Relaxed crystal structures

CsErSiS4 (P212121), relaxed in r2SCAN+rVV10:
{"group": "P2_12_12_1", "cell": {"a": 6.267, "b": 6.634, "c": 17.525}, "sites": [["Cs", "4a", -0.0011, 0.0101, 0.031], ["Er", "4a", 0.208, 0.5188, 0.7281], ["Si", "4a", 0.2099, 0.0202, 0.3323], ["S", "4a", 0.0569, 0.5153, 0.0955], ["S", "4a", 0.064, 0.7468, 0.8528], ["S", "4a", 0.102, 0.2461, 0.8436], ["S", "4a", 0.1054, 0.0767, 0.2195]]}

CsLaSiS4 (Pnma), relaxed in r2SCAN+rVV10:
{"group": "Pnma", "cell": {"a": 17.837, "b": 6.702, "c": 6.479}, "sites": [["Cs", "4c", 0.7839, 0.75, -0.0041], ["La", "4c", 0.4775, 0.25, 0.2102], ["Si", "4c", 0.089, 0.75, 0.2158], ["S", "4c", 0.8414, 0.25, 0.0451], ["S", "8d", 0.6072, 0.4993, 0.0894], ["S", "4c", 0.9729, 0.75, 0.1377]]}

NaLaSiSe4 (P21), relaxed in r2SCAN+rVV10:
{"group": "P2_1", "cell": {"a": 6.779, "b": 6.985, "c": 8.204, "beta": 106.49}, "sites": [["Na", "2a", 0.7464, 0.49, 0.9398], ["La", "2a", 0.7739, 0.5179, 0.4454], ["Si", "2a", 0.7751, 0.0517, 0.7005], ["Se", "2a", 0.5719, 0.0767, 0.8721], ["Se", "2a", 0.0206, 0.2846, 0.7588], ["Se", "2a", 0.9694, 0.7811, 0.7452], ["Se", "2a", 0.5988, 0.0881, 0.4201]]}

NaLaSiSe4 (Ama2), relaxed in r2SCAN:
{"group": "Ama2", "cell": {"a": 10.261, "b": 10.214, "c": 7.077}, "sites": [["La", "4a", 0, 0, 0], ["Na", "4b", 0.25, 0.1872, 0.4433], ["Si", "4b", 0.25, 0.2784, -0.0264], ["Se", "4b", 0.25, 0.0834, -0.188], ["Se", "4b", 0.25, 0.4323, -0.2599], ["Se", "8c", 0.0659, 0.282, 0.1513]]}

NaLaSiSe4 (Ama2), relaxed in r2SCAN+rVV10:
{"group": "Ama2", "cell": {"a": 10.208, "b": 10.124, "c": 7.028}, "sites": [["La", "4a", 0, 0, 0], ["Na", "4b", 0.25, 0.1905, 0.444], ["Si", "4b", 0.25, 0.2807, -0.0246], ["Se", "4b", 0.25, 0.0847, -0.1889], ["Se", "4b", 0.25, 0.4354, -0.2596], ["Se", "8c", 0.0644, 0.2847, 0.153]]}

NaAcSiSe4 (Ama2), relaxed in r2SCAN:
{"group": "Ama2", "cell": {"a": 10.586, "b": 10.435, "c": 7.056}, "sites": [["Ac", "4a", 0, 0, 0], ["Na", "4b", 0.25, 0.1868, 0.4423], ["Si", "4b", 0.25, 0.2809, -0.0229], ["Se", "4b", 0.25, 0.0913, -0.1875], ["Se", "4b", 0.25, 0.4331, -0.2544], ["Se", "8c", 0.0712, 0.2843, 0.1562]]}

NaYSiSe4 (Ama2), relaxed in r2SCAN:
{"group": "Ama2", "cell": {"a": 9.398, "b": 10.169, "c": 7.542}, "sites": [["Y", "4a", 0, 0, 0], ["Na", "4b", 0.25, 0.1825, 0.4176], ["Si", "4b", 0.25, 0.2616, -0.0741], ["Se", "4b", 0.25, 0.0604, -0.2161], ["Se", "4b", 0.25, 0.4315, -0.2765], ["Se", "8c", 0.0535, 0.2681, 0.0959]]}

LiLaSiSe4 (Ama2), relaxed in r2SCAN+rVV10:
{"group": "Ama2", "cell": {"a": 10.354, "b": 10.21, "c": 6.596}, "sites": [["La", "4a", 0, 0, 0], ["Li", "4b", 0.25, 0.1741, 0.429], ["Si", "4b", 0.25, 0.2783, -0.0151], ["Se", "4b", 0.25, 0.0909, -0.2055], ["Se", "4b", 0.25, 0.4414, -0.2461], ["Se", "8c", 0.0725, 0.2729, 0.1865]]}

NaLaSiSe4 (P212121), relaxed in r2SCAN+rVV10:
{"group": "P2_12_12_1", "cell": {"a": 6.823, "b": 6.989, "c": 16.466}, "sites": [["Na", "4a", 0.0838, 0.4197, 0.4588], ["La", "4a", 0.291, 0.4422, 0.2211], ["Si", "4a", 0.2088, -0.0268, 0.3437], ["Se", "4a", -0.0471, -0.0125, 0.4283], ["Se", "4a", 0.4271, 0.2107, 0.3731], ["Se", "4a", 0.3863, 0.7041, 0.3631], ["Se", "4a", 0.1226, 0.0167, 0.2108]]}

NaLaSiSe4 (I-4), relaxed in r2SCAN+rVV10:
{"group": "I-4", "cell": {"a": 7.025, "c": 7.374}, "sites": [["La", "2a", 0, 0, 0], ["Si", "2b", 0, 0, 0.5], ["Na", "2c", 0, 0.5, 0.25], ["Se", "8g", 0.209, 0.1669, 0.3257]]}
